Relaxed structures from a DFT study of Si on Al's site at the threading mixed (a+c) dislocation in AlN (P63mc)

They can include metastable forms and reference structures, such as a clean host or a free molecule. Learned potentials proposed many of the starting structures, and made any amorphous part.

The defect in the dipole's cell (Al335N336Si, charge +1), relaxed in r2SCAN:
672
Lattice="18.421 -18.8895 1.8583 18.7425 18.8895 -2.6399 0 0 9.9566" pbc="T T T"
N 13.537 11.799 -1.673
N 22.889 11.66 -1.554
N 16.704 11.744 -1.463
Al 27.476 7.252 -1.421
N 19.827 11.699 -1.428
Al 25.93 9.865 -1.28
N 21.55 14.379 -1.285
N 15.29 14.507 -1.348
N 18.461 14.419 -1.246
Al 26.06 4.587 -1.051
Al 24.428 7.215 -1.087
Al 13.498 9.94 -1.137
Al 15.112 7.201 -0.993
Al 22.87 9.877 -1.006
Al 24.456 12.527 -1.028
N 20.377 17.098 -0.977
N 17.288 17.151 -0.963
Al 18.26 7.212 -0.883
Al 21.365 7.203 -0.913
Al 16.655 9.918 -0.935
Al 19.785 9.895 -0.893
Al 15.139 12.655 -0.92
Al 27.914 2.034 -0.754
Al 16.837 4.513 -0.795
Al 19.959 4.517 -0.768
Al 23.035 4.521 -0.843
Al 18.3 12.599 -0.792
Al 21.402 12.572 -0.827
Al 31.396 1.219 -0.654
Al 24.855 1.853 -0.669
Al 34.488 0.975 -0.637
Al 18.686 1.817 -0.576
Al 21.775 1.819 -0.599
Al 16.955 15.333 -0.597
Al 20.065 15.284 -0.578
Al 29.557 -0.507 -0.482
Al 23.589 -0.876 -0.379
Al 26.665 -0.801 -0.394
N 31.905 4.715 -0.334
Al 18.894 18.008 -0.274
Al 25.438 -3.567 -0.108
Al 9.439 0.453 -0.073
Al 33.415 3.699 -0.102
N 30.332 -4.272 0.022
N 7.095 4.418 -0.013
Al 28.592 -3.412 0.069
Al 6.548 0.779 0.052
Al 3.49 0.867 0.06
Al 27.185 -6.235 0.192
Al 13.179 -3.682 0.228
N 28.948 4.701 0.291
N 8.838 7.108 0.311
Al 5.429 3.539 0.388
N 10.376 4.273 0.484
N 27.423 7.273 0.459
N 10.411 9.933 0.477
Al 30.348 -6.116 0.569
N 8.714 -4.663 0.623
Al 8.62 3.434 0.604
Al 30.541 4.011 0.631
N 25.889 9.892 0.605
Al 11.766 -6.369 0.698
Al 7.196 6.21 0.705
N 11.967 7.12 0.664
N 7.167 -7.27 0.781
N 26.045 4.57 0.828
N 24.407 7.217 0.799
N 13.525 9.939 0.781
N 32.61 -1.584 0.936
Al 29.003 6.448 0.869
N 15.129 7.189 0.92
N 22.845 9.892 0.885
N 24.405 12.566 0.859
Al 10.252 -9.013 0.963
Al 10.269 -3.871 0.988
N 13.681 4.411 0.969
N 23.05 4.506 1.05
N 18.27 7.206 1.021
N 21.364 7.2 0.983
Al 27.463 9.028 1.03
N 16.665 9.921 0.972
N 19.777 9.904 1.007
N 15.162 12.668 0.993
Al 32.229 -3.401 1.122
N 28.009 1.984 1.135
N 16.86 4.492 1.113
N 19.98 4.503 1.132
Al 10.363 6.125 1.05
N 18.286 12.62 1.111
N 21.369 12.599 1.069
Al 8.74 -6.41 1.192
N 5.814 -4.572 1.158
N 24.911 1.818 1.232
Al 11.938 8.971 1.212
N 34.5 1.018 1.266
N 31.42 1.313 1.25
N 12.505 1.61 1.33
N 15.613 1.761 1.316
N 18.713 1.798 1.326
N 21.81 1.799 1.302
Al 25.972 6.36 1.3
N 20.017 15.321 1.323
N 16.925 15.358 1.309
N 29.511 -0.709 1.386
Al 27.611 3.774 1.373
Al 13.558 6.255 1.426
Al 24.403 8.992 1.364
Al 13.543 11.753 1.387
N 7.789 -1.966 1.493
N 20.536 -0.909 1.535
N 23.631 -0.897 1.522
N 26.742 -0.858 1.541
Al 12.164 3.437 1.545
Al 22.926 6.307 1.541
Al 15.083 9.012 1.471
Al 22.907 11.656 1.535
N 4.717 -1.834 1.6
N 11.32 -1.331 1.629
N 14.357 -0.997 1.633
N 17.446 -0.92 1.569
Al 34.248 -0.81 1.616
Al 24.617 3.633 1.64
Al 16.717 6.31 1.602
Al 19.84 6.309 1.636
Al 18.224 9.008 1.587
Al 21.331 8.99 1.552
Al 16.702 11.717 1.606
N 18.849 18.05 1.624
N 22.32 -14.386 1.711
N 19.201 -14.341 1.724
Al 7.377 -3.747 1.72
N 22.338 -3.615 1.736
Al 15.325 3.58 1.721
Al 19.83 11.685 1.651
Al 15.316 14.444 1.719
N 19.244 -3.615 1.754
N 25.438 -3.589 1.798
Al 31.254 -0.525 1.791
N 9.413 0.485 1.79
Al 18.455 3.611 1.778
Al 21.553 3.61 1.754
N 33.371 3.754 1.768
Al 18.454 14.389 1.829
Al 21.541 14.357 1.798
Al 18.834 -17.982 1.945
N 16.148 -14.276 1.877
N 20.93 -11.687 1.871
N 24.081 -11.731 1.934
N 22.55 -9.019 1.937
N 20.941 -6.317 1.877
N 24.065 -6.318 1.92
N 16.176 -3.635 1.861
N 28.453 -3.309 1.925
N 6.556 0.819 1.942
Al 23.395 0.921 1.943
Al 26.537 1.024 1.885
N 17.833 -11.647 1.965
N 19.43 -8.993 1.955
N 17.844 -6.309 1.957
Al 4.387 -3.643 1.975
Al 14.132 0.832 2.01
N 3.507 0.897 1.959
Al 17.204 0.896 1.992
Al 20.294 0.906 1.977
Al 29.726 1.783 2.04
Al 33.042 1.964 2.027
N 16.344 -8.978 2.121
N 25.699 -9.016 2.065
N 27.225 -6.231 2.106
N 13.153 -3.759 2.095
Al 17.286 17.117 2.114
Al 20.36 17.072 2.099
Al 20.729 -15.297 2.212
N 14.774 -11.598 2.228
N 14.78 -6.341 2.177
Al 19.024 -1.803 2.209
Al 22.111 -1.798 2.186
Al 25.197 -1.77 2.203
Si 28.273 -1.615 2.179
Al 11.174 0.522 2.176
Al 17.661 -15.262 2.291
Al 15.951 -1.825 2.281
Al 9.485 -1.487 2.33
Al 6.338 -1.017 2.275
Al 3.235 -0.924 2.332
N 5.45 3.575 2.295
Al 19.372 -12.582 2.447
Al 22.473 -12.616 2.425
N 13.269 -8.969 2.436
Al 20.81 -4.506 2.378
Al 23.914 -4.498 2.404
Al 12.901 -1.968 2.391
N 30.379 3.663 2.394
Al 20.983 -9.903 2.511
Al 19.405 -7.2 2.522
Al 22.506 -7.212 2.496
N 30.428 -6.127 2.505
Al 17.74 -4.506 2.451
Al 27.062 -4.384 2.538
N 8.634 3.439 2.494
Al 16.318 -12.538 2.628
Al 17.9 -9.88 2.611
Al 24.107 -9.926 2.559
Al 25.65 -7.186 2.604
N 11.715 -6.341 2.578
Al 14.719 -4.55 2.648
Al 8.19 1.594 2.649
N 7.224 6.229 2.614
N 11.728 -11.586 2.65
Al 16.346 -7.201 2.685
Al 5.108 1.744 2.655
Al 2.026 1.801 2.657
N 28.959 6.358 2.75
Al 27.248 -9.941 2.761
N 10.203 -8.99 2.845
N 10.143 -3.659 2.76
Al 31.951 4.567 2.778
Al 14.843 -9.847 2.867
Al 28.799 -7.108 2.883
N 27.423 8.985 2.913
Al 13.309 -12.451 3.018
Al 13.297 -7.203 3
N 32.224 -3.436 3.012
Al 7.098 4.377 3.05
N 10.419 6.128 2.973
N 8.685 -6.358 3.072
Al 11.703 -4.551 3.094
N 11.974 8.963 3.129
Al 30.641 -4.398 3.219
N 27.525 3.674 3.246
N 25.928 6.315 3.186
Al 11.789 -9.84 3.25
N 13.585 6.243 3.337
N 24.369 8.97 3.253
N 13.552 11.782 3.303
Al 10.261 -7.24 3.439
N 12.144 3.449 3.437
Al 29.078 4.629 3.438
N 22.889 6.281 3.436
Al 8.807 7.09 3.371
N 15.097 9.016 3.382
N 21.312 8.983 3.448
N 22.89 11.659 3.425
N 34.222 -0.769 3.51
N 24.555 3.593 3.531
N 16.713 6.298 3.508
N 19.817 6.292 3.536
N 18.221 9.009 3.49
Al 10.38 9.91 3.537
N 16.71 11.739 3.514
N 7.278 -3.662 3.586
N 15.303 3.56 3.627
Al 10.421 4.297 3.57
Al 27.481 7.244 3.558
N 19.829 11.698 3.551
N 15.311 14.497 3.631
Al 8.833 -4.621 3.741
N 31.294 -0.534 3.654
N 18.422 3.585 3.682
N 21.507 3.577 3.653
Al 11.949 7.123 3.725
Al 25.933 9.862 3.699
N 18.466 14.419 3.734
N 21.552 14.379 3.693
N 18.849 -17.951 3.846
N 23.34 0.88 3.843
N 26.447 0.97 3.779
Al 13.504 9.929 3.849
Al 7.214 -7.249 3.879
N 4.319 -3.597 3.867
N 14.105 0.798 3.906
N 17.169 0.862 3.892
N 20.25 0.871 3.878
N 29.595 1.404 3.866
N 33.029 2.039 3.915
Al 26.064 4.587 3.929
Al 24.43 7.214 3.891
Al 32.642 -1.653 4
N 28.25 -1.594 3.958
Al 13.658 4.45 4.03
Al 15.114 7.198 3.987
Al 16.658 9.915 4.045
Al 22.871 9.876 3.972
Al 24.457 12.526 3.95
N 20.38 17.099 4.002
N 17.294 17.152 4.018
N 20.742 -15.27 4.114
N 18.984 -1.837 4.109
N 22.075 -1.832 4.087
N 25.174 -1.793 4.098
N 11.155 0.553 4.051
Al 23.035 4.522 4.135
Al 18.261 7.211 4.096
Al 21.366 7.203 4.066
Al 19.786 9.895 4.086
Al 15.149 12.647 4.063
N 17.657 -15.232 4.186
N 15.911 -1.865 4.178
N 9.428 -1.382 4.233
N 6.279 -0.963 4.178
N 3.179 -0.878 4.232
Al 27.898 2.043 4.232
Al 16.838 4.512 4.184
Al 19.96 4.517 4.21
Al 18.302 12.599 4.187
Al 21.404 12.572 4.152
N 19.367 -12.563 4.343
N 22.484 -12.592 4.327
Al 5.829 -4.593 4.256
N 17.7 -4.537 4.345
N 20.789 -4.529 4.279
N 23.926 -4.514 4.313
N 12.882 -2.024 4.27
Al 34.5 0.977 4.342
Al 24.852 1.858 4.306
N 20.977 -9.894 4.411
N 19.381 -7.21 4.418
N 22.502 -7.216 4.401
Al 29.58 -0.45 4.431
Al 31.453 1.215 4.376
Al 12.505 1.674 4.4
Al 15.594 1.79 4.39
Al 18.686 1.816 4.402
Al 21.774 1.818 4.378
Al 16.961 15.331 4.388
Al 20.067 15.284 4.402
N 16.29 -12.524 4.516
N 17.875 -9.877 4.504
N 24.119 -9.919 4.467
N 25.665 -7.197 4.518
N 14.658 -4.589 4.532
N 27.132 -4.424 4.463
N 8.139 1.657 4.54
Al 17.37 -17.044 4.573
N 16.3 -7.221 4.575
Al 7.738 -2.041 4.592
Al 17.427 -0.897 4.646
Al 20.509 -0.892 4.612
Al 23.59 -0.877 4.602
Al 26.649 -0.774 4.576
N 1.979 1.844 4.557
N 5.065 1.791 4.554
N 31.832 4.641 4.64
N 27.277 -9.949 4.677
Al 4.69 -1.866 4.678
Al 11.291 -1.212 4.725
Al 14.342 -0.955 4.709
Al 18.898 18.009 4.706
Al 19.239 -14.374 4.806
Al 22.342 -14.416 4.784
N 14.794 -9.874 4.755
N 28.84 -7.128 4.801
Al 19.232 -3.599 4.834
Al 22.325 -3.599 4.812
N 13.235 -12.534 4.898
Al 20.944 -11.699 4.949
N 13.238 -7.238 4.885
Al 16.174 -3.61 4.946
Al 25.454 -3.556 4.878
Al 9.44 0.453 4.905
Al 33.401 3.696 4.877
Al 16.2 -14.322 4.968
Al 24.075 -11.745 5.002
Al 19.438 -8.992 5.037
Al 22.543 -9.016 5.011
Al 17.848 -6.299 5.041
Al 20.932 -6.306 4.954
Al 24.048 -6.304 4.993
N 11.619 -4.633 4.963
N 30.429 -4.305 5.04
Al 6.549 0.779 5.031
Al 3.492 0.868 5.039
N 7.094 4.417 4.965
Al 17.863 -11.664 5.051
N 11.739 -9.881 5.132
Al 25.676 -9.023 5.131
Al 28.673 -3.515 5.119
Al 16.366 -8.984 5.212
Al 27.191 -6.244 5.174
Al 13.179 -3.683 5.207
Al 14.814 -11.644 5.328
N 10.203 -7.278 5.319
Al 14.799 -6.322 5.272
N 28.967 4.643 5.298
N 8.837 7.105 5.289
Al 5.428 3.539 5.366
N 27.43 7.255 5.435
Al 13.31 -8.985 5.532
N 10.376 4.272 5.463
N 10.409 9.923 5.453
Al 30.368 -6.168 5.582
N 8.715 -4.665 5.601
Al 8.62 3.434 5.582
N 11.967 7.119 5.643
N 25.892 9.886 5.583
Al 11.766 -6.371 5.677
Al 30.524 3.862 5.71
Al 7.195 6.209 5.683
Al 11.785 -11.623 5.751
N 7.168 -7.272 5.76
N 26.049 4.559 5.809
Al 29.007 6.41 5.848
N 24.41 7.213 5.778
N 13.523 9.943 5.764
N 24.406 12.564 5.837
Al 10.254 -9.016 5.944
N 32.632 -1.601 5.904
N 13.681 4.411 5.947
N 15.128 7.191 5.899
N 22.847 9.891 5.864
Al 10.27 -3.872 5.967
N 23.047 4.506 6.028
Al 10.363 6.124 6.029
N 18.27 7.207 6
N 21.365 7.201 5.961
Al 27.466 9.015 6.007
N 16.664 9.922 5.951
N 19.777 9.905 5.985
N 21.368 12.598 6.048
N 15.156 12.666 5.97
N 5.815 -4.573 6.137
Al 32.256 -3.42 6.117
N 27.944 1.949 6.106
N 16.859 4.493 6.091
N 19.978 4.503 6.11
N 18.284 12.62 6.089
Al 8.741 -6.412 6.171
N 34.496 1.029 6.248
N 24.884 1.821 6.208
Al 11.937 8.97 6.191
N 29.546 -0.552 6.297
N 31.44 1.345 6.254
N 12.504 1.61 6.308
N 15.612 1.76 6.294
N 18.71 1.798 6.305
N 21.801 1.799 6.28
Al 25.976 6.351 6.279
Al 24.404 8.99 6.342
N 20.011 15.32 6.302
N 16.907 15.355 6.291
Al 27.606 3.74 6.37
Al 13.558 6.255 6.404
Al 13.524 11.773 6.368
N 17.324 -16.999 6.47
N 7.79 -1.967 6.472
N 17.445 -0.921 6.547
N 20.532 -0.91 6.513
N 23.615 -0.901 6.502
N 26.676 -0.837 6.467
Al 12.164 3.437 6.523
Al 22.925 6.307 6.52
Al 15.08 9.017 6.45
Al 21.331 8.99 6.53
Al 22.907 11.655 6.513
N 4.718 -1.834 6.579
N 11.32 -1.332 6.608
N 14.356 -0.997 6.612
Al 34.258 -0.805 6.597
Al 24.611 3.633 6.62
Al 16.717 6.311 6.581
Al 19.839 6.31 6.614
Al 18.223 9.01 6.565
Al 16.697 11.721 6.585
Al 19.828 11.686 6.63
N 18.843 18.049 6.603
N 22.318 -14.387 6.689
N 19.197 -14.341 6.702
Al 7.378 -3.747 6.699
N 19.246 -3.616 6.733
N 22.346 -3.618 6.715
Al 15.325 3.58 6.699
Al 21.55 3.61 6.732
N 33.375 3.779 6.746
Al 15.271 14.447 6.693
N 20.928 -11.687 6.849
N 16.176 -3.637 6.839
N 25.475 -3.589 6.781
Al 31.302 -0.546 6.752
N 9.413 0.485 6.768
Al 18.454 3.611 6.756
Al 18.443 14.39 6.807
Al 21.538 14.357 6.777
Al 18.839 -17.981 6.924
N 16.136 -14.279 6.855
N 24.079 -11.733 6.912
N 17.827 -11.65 6.943
N 19.427 -8.994 6.934
N 22.549 -9.019 6.915
N 17.842 -6.312 6.936
N 20.94 -6.318 6.855
N 24.068 -6.32 6.898
N 6.557 0.819 6.92
N 3.508 0.897 6.937
Al 23.38 0.919 6.921
Al 26.481 0.996 6.868
Al 29.581 1.361 6.899
N 25.696 -9.022 7.042
Al 4.388 -3.643 6.954
N 28.653 -3.472 6.993
Al 14.131 0.832 6.989
Al 17.202 0.895 6.97
Al 20.288 0.904 6.955
Al 33.043 1.994 7.029
N 16.337 -8.986 7.1
N 27.219 -6.259 7.081
N 13.153 -3.76 7.074
Al 17.276 17.116 7.091
Al 20.356 17.071 7.078
Al 20.727 -15.297 7.19
N 14.754 -11.622 7.21
N 14.778 -6.344 7.156
Al 19.022 -1.804 7.188
Al 22.106 -1.801 7.166
Al 25.2 -1.76 7.176
Al 28.288 -1.626 7.168
Al 11.173 0.522 7.154
Al 17.656 -15.261 7.269
Al 15.95 -1.826 7.259
Al 9.485 -1.487 7.308
Al 6.338 -1.017 7.253
Al 3.236 -0.924 7.311
N 5.45 3.574 7.273
Al 19.369 -12.582 7.424
Al 22.472 -12.616 7.403
N 13.264 -8.976 7.414
Al 17.741 -4.508 7.429
Al 20.814 -4.508 7.356
Al 23.929 -4.498 7.38
Al 12.901 -1.969 7.37
Al 20.982 -9.903 7.489
Al 24.105 -9.929 7.538
Al 19.404 -7.201 7.5
Al 22.506 -7.212 7.475
N 30.41 -6.142 7.489
Al 27.099 -4.415 7.528
N 8.634 3.439 7.472
N 30.407 3.721 7.483
Al 16.312 -12.541 7.609
N 11.718 -11.602 7.627
Al 17.897 -9.882 7.59
Al 25.646 -7.194 7.586
N 11.714 -6.344 7.556
Al 14.719 -4.553 7.626
Al 8.191 1.594 7.627
Al 5.108 1.744 7.633
Al 2.026 1.801 7.636
N 7.224 6.229 7.593
Al 27.245 -9.945 7.739
Al 16.343 -7.206 7.663
N 10.143 -3.661 7.739
N 28.95 6.381 7.725
Al 14.835 -9.861 7.844
N 10.203 -8.996 7.824
Al 31.962 4.619 7.763
Al 28.794 -7.123 7.867
N 27.419 8.991 7.89
Al 13.282 -12.497 7.991
Al 13.295 -7.209 7.979
N 8.686 -6.361 8.05
N 32.17 -3.448 7.988
Al 7.099 4.377 8.028
N 10.418 6.128 7.951
Al 11.702 -4.553 8.072
Al 30.443 -4.313 8.092
N 11.971 8.965 8.108
Al 11.786 -9.853 8.23
N 27.517 3.666 8.233
N 25.926 6.315 8.165
N 24.368 8.971 8.231
N 13.584 6.244 8.315
Al 8.808 7.09 8.349
Al 10.261 -7.245 8.418
N 12.144 3.45 8.415
Al 29.062 4.646 8.388
N 22.888 6.28 8.414
N 15.093 9.021 8.36
N 21.311 8.983 8.426
N 34.209 -0.771 8.488
N 24.553 3.589 8.512
Al 10.421 4.297 8.548
N 16.712 6.299 8.486
N 19.816 6.293 8.514
N 18.219 9.011 8.468
Al 10.379 9.915 8.516
N 7.278 -3.663 8.564
N 31.27 -0.56 8.623
N 15.303 3.56 8.606
N 21.506 3.578 8.631
Al 8.832 -4.623 8.719
N 18.422 3.586 8.66
Al 11.948 7.125 8.702
N 18.849 -17.95 8.825
N 4.317 -3.598 8.845
N 23.339 0.881 8.824
N 26.447 0.952 8.778
N 29.54 1.305 8.788
Al 7.215 -7.253 8.857
N 14.105 0.798 8.884
N 17.169 0.863 8.87
N 20.249 0.872 8.857
N 33.014 2.041 8.909
N 28.236 -1.673 9.043
Al 32.625 -1.66 8.984
N 11.154 0.553 9.03
Al 13.657 4.451 9.008
N 20.743 -15.27 9.092
N 18.984 -1.836 9.087
N 22.073 -1.832 9.068
N 25.173 -1.792 9.086
N 17.659 -15.229 9.164
Al 5.829 -4.594 9.234
N 12.882 -2.023 9.249
N 15.911 -1.864 9.156
N 9.428 -1.383 9.211
N 6.279 -0.963 9.156
N 3.177 -0.879 9.211
N 19.369 -12.562 9.321
N 22.485 -12.593 9.306
N 17.7 -4.535 9.323
N 20.785 -4.529 9.256
N 23.912 -4.518 9.285
N 20.978 -9.894 9.389
N 24.118 -9.921 9.446
N 19.381 -7.209 9.397
N 22.499 -7.218 9.379
N 27.09 -4.443 9.431
Al 12.505 1.675 9.378
Al 15.594 1.79 9.368
N 16.297 -12.516 9.495
N 17.878 -9.874 9.482
N 25.659 -7.202 9.5
N 14.658 -4.587 9.51
N 8.139 1.657 9.518
N 1.977 1.843 9.535
N 5.064 1.791 9.532
Al 17.37 -17.041 9.552
N 16.302 -7.216 9.552
Al 7.737 -2.041 9.57
Al 17.427 -0.896 9.625
Al 20.508 -0.891 9.59
N 27.276 -9.95 9.656
N 14.8 -9.86 9.729
Al 4.689 -1.867 9.656
Al 11.291 -1.211 9.703
Al 14.342 -0.954 9.687
Al 19.241 -14.373 9.784
Al 22.343 -14.416 9.763
N 28.828 -7.13 9.784
Al 19.23 -3.598 9.811
Al 22.319 -3.6 9.789
Al 16.208 -14.312 9.948
N 13.246 -12.497 9.868
Al 20.945 -11.699 9.927
N 13.239 -7.234 9.862
Al 20.931 -6.305 9.932
N 11.619 -4.631 9.941
Al 16.174 -3.609 9.924
Al 17.868 -11.66 10.03
Al 24.075 -11.746 9.981
Al 19.44 -8.99 10.015
Al 22.543 -9.017 9.989
Al 17.849 -6.296 10.019
Al 24.045 -6.305 9.97
N 11.739 -9.872 10.111
Al 25.675 -9.023 10.11
Al 16.37 -8.977 10.188
Al 14.8 -6.32 10.249
Al 14.822 -11.626 10.298
N 10.203 -7.275 10.297
Al 13.311 -8.98 10.508
Al 11.784 -11.616 10.724
N 17.318 -17 11.449
